Relaxed structures from a DFT study of a single Co adatom on Ta(110) with Sn in a quarter of its top layer

They can include metastable forms and reference structures, such as a clean host or a free molecule. Learned potentials proposed many of the starting structures, and made any amorphous part.

A clean slab (Sn4Ta60), relaxed in r2SCAN+rVV10 with the first 32 atoms held:
64
Lattice="11.4114 0 0 -3.8038 10.7588 0 0 0 22.5" pbc="T T F"
Ta 0 0 2
Ta 2.853 0 2
Ta 5.706 0 2
Ta 8.559 0 2
Ta -0.951 2.69 2
Ta 1.902 2.69 2
Ta 4.755 2.69 2
Ta 7.608 2.69 2
Ta -1.902 5.38 2
Ta 0.951 5.379 2
Ta 3.804 5.38 2
Ta 6.657 5.379 2
Ta -2.853 8.069 2
Ta 0 8.069 2
Ta 2.853 8.069 2
Ta 5.706 8.069 2
Ta 0.951 1.345 4.329
Ta 3.804 1.345 4.329
Ta 6.657 1.345 4.329
Ta 9.51 1.345 4.329
Ta 0 4.035 4.329
Ta 2.853 4.035 4.329
Ta 5.706 4.035 4.329
Ta 8.559 4.035 4.329
Ta -0.951 6.724 4.329
Ta 1.902 6.724 4.329
Ta 4.755 6.724 4.329
Ta 7.608 6.724 4.329
Ta -1.902 9.414 4.329
Ta 0.951 9.414 4.329
Ta 3.804 9.414 4.329
Ta 6.657 9.414 4.329
Ta 4.745 2.697 6.618
Ta 10.451 2.697 6.618
Ta 0.961 5.372 6.618
Ta 6.667 5.372 6.618
Ta 2.843 8.076 6.618
Ta 8.549 8.076 6.618
Ta -0.941 10.752 6.618
Ta 4.765 10.752 6.618
Ta 1.921 2.716 6.657
Ta 7.626 2.716 6.657
Ta 3.785 5.353 6.657
Ta 9.491 5.353 6.657
Ta 0.019 8.096 6.657
Ta 5.724 8.096 6.657
Ta 1.883 10.732 6.657
Ta 7.589 10.732 6.657
Ta 3.804 1.345 8.815
Ta 9.51 1.345 8.815
Ta 0 4.035 8.815
Ta 5.706 4.035 8.815
Ta 1.902 6.724 8.815
Ta 7.608 6.724 8.815
Ta -1.902 9.414 8.815
Ta 3.804 9.414 8.815
Ta 2.853 4.035 8.994
Ta 8.559 4.035 8.994
Ta 0.951 9.414 8.994
Ta 6.657 9.414 8.994
Sn 0.951 1.345 9.307
Sn 6.657 1.345 9.307
Sn -0.951 6.724 9.307
Sn 4.755 6.724 9.307

A clean slab (Sn4Ta60), relaxed in PBEsol with the first 32 atoms held:
64
Lattice="11.3674 0 0 -3.7891 10.7173 0 0 0 22.4132" pbc="T T F"
Ta 0 0 1.992
Ta 2.842 0 1.992
Ta 5.684 0 1.992
Ta 8.526 0 1.992
Ta -0.947 2.679 1.992
Ta 1.895 2.679 1.992
Ta 4.736 2.679 1.992
Ta 7.578 2.679 1.992
Ta -1.895 5.359 1.992
Ta 0.947 5.359 1.992
Ta 3.789 5.359 1.992
Ta 6.631 5.359 1.992
Ta -2.842 8.038 1.992
Ta 0 8.038 1.992
Ta 2.842 8.038 1.992
Ta 5.684 8.038 1.992
Ta 0.947 1.34 4.313
Ta 3.789 1.34 4.313
Ta 6.631 1.34 4.313
Ta 9.473 1.34 4.313
Ta 0 4.019 4.313
Ta 2.842 4.019 4.313
Ta 5.684 4.019 4.313
Ta 8.525 4.019 4.313
Ta -0.947 6.698 4.313
Ta 1.895 6.698 4.313
Ta 4.736 6.698 4.313
Ta 7.578 6.698 4.313
Ta -1.895 9.378 4.313
Ta 0.947 9.378 4.313
Ta 3.789 9.378 4.313
Ta 6.631 9.378 4.313
Ta 1.912 2.704 6.628
Ta 4.728 2.685 6.593
Ta 7.596 2.704 6.628
Ta 10.412 2.685 6.593
Ta 3.772 5.334 6.628
Ta 9.455 5.334 6.628
Ta 0.956 5.353 6.593
Ta 6.639 5.353 6.593
Ta 2.834 8.044 6.593
Ta 8.517 8.044 6.593
Ta 0.017 8.063 6.628
Ta 5.701 8.063 6.628
Ta -0.939 10.711 6.593
Ta 1.877 10.693 6.628
Ta 4.745 10.711 6.593
Ta 7.561 10.693 6.628
Ta 3.789 1.34 8.777
Ta 9.473 1.34 8.777
Ta 0 4.019 8.777
Ta 5.684 4.019 8.777
Ta 1.895 6.698 8.777
Ta 7.578 6.698 8.777
Ta -1.895 9.378 8.777
Ta 3.789 9.378 8.777
Ta 2.842 4.019 8.941
Ta 8.525 4.019 8.941
Ta 0.947 9.378 8.941
Ta 6.631 9.378 8.941
Sn 0.947 1.34 9.283
Sn 6.631 1.34 9.283
Sn -0.947 6.698 9.283
Sn 4.736 6.698 9.283

A clean slab (Sn4Ta60), relaxed in RPBE with the first 32 atoms held:
64
Lattice="11.5673 0 0 -3.8558 10.9058 0 0 0 22.8073" pbc="T T F"
Ta 0 0 2.027
Ta 2.892 0 2.027
Ta 5.784 0 2.027
Ta 8.675 0 2.027
Ta -0.964 2.727 2.027
Ta 1.928 2.727 2.027
Ta 4.82 2.727 2.027
Ta 7.712 2.727 2.027
Ta -1.928 5.453 2.027
Ta 0.964 5.453 2.027
Ta 3.856 5.453 2.027
Ta 6.748 5.453 2.027
Ta -2.892 8.179 2.027
Ta 0 8.179 2.027
Ta 2.892 8.179 2.027
Ta 5.784 8.179 2.027
Ta 0.964 1.363 4.388
Ta 3.856 1.363 4.388
Ta 6.748 1.363 4.388
Ta 9.639 1.363 4.388
Ta 0 4.09 4.388
Ta 2.892 4.09 4.388
Ta 5.784 4.09 4.388
Ta 8.675 4.09 4.388
Ta -0.964 6.816 4.388
Ta 1.928 6.816 4.388
Ta 4.82 6.816 4.388
Ta 7.712 6.816 4.388
Ta -1.928 9.543 4.388
Ta 0.964 9.543 4.388
Ta 3.856 9.543 4.388
Ta 6.748 9.543 4.388
Ta 4.808 2.735 6.706
Ta 10.592 2.735 6.706
Ta 0.976 5.445 6.706
Ta 6.759 5.445 6.706
Ta 2.88 8.188 6.706
Ta 8.664 8.188 6.706
Ta -0.952 10.898 6.706
Ta 4.831 10.898 6.706
Ta 1.945 2.751 6.75
Ta 7.729 2.751 6.75
Ta 3.839 5.429 6.75
Ta 9.623 5.429 6.75
Ta 0.017 8.203 6.75
Ta 5.801 8.203 6.75
Ta 1.911 10.882 6.75
Ta 7.695 10.882 6.75
Ta 3.856 1.363 8.922
Ta 9.639 1.363 8.922
Ta 0 4.09 8.922
Ta 5.784 4.09 8.922
Ta 1.928 6.816 8.922
Ta 7.712 6.816 8.922
Ta -1.928 9.543 8.922
Ta 3.856 9.543 8.922
Ta 2.892 4.09 9.097
Ta 8.675 4.09 9.097
Ta 0.964 9.543 9.097
Ta 6.748 9.543 9.097
Sn 0.964 1.363 9.484
Sn 6.748 1.363 9.484
Sn -0.964 6.816 9.484
Sn 4.82 6.816 9.484
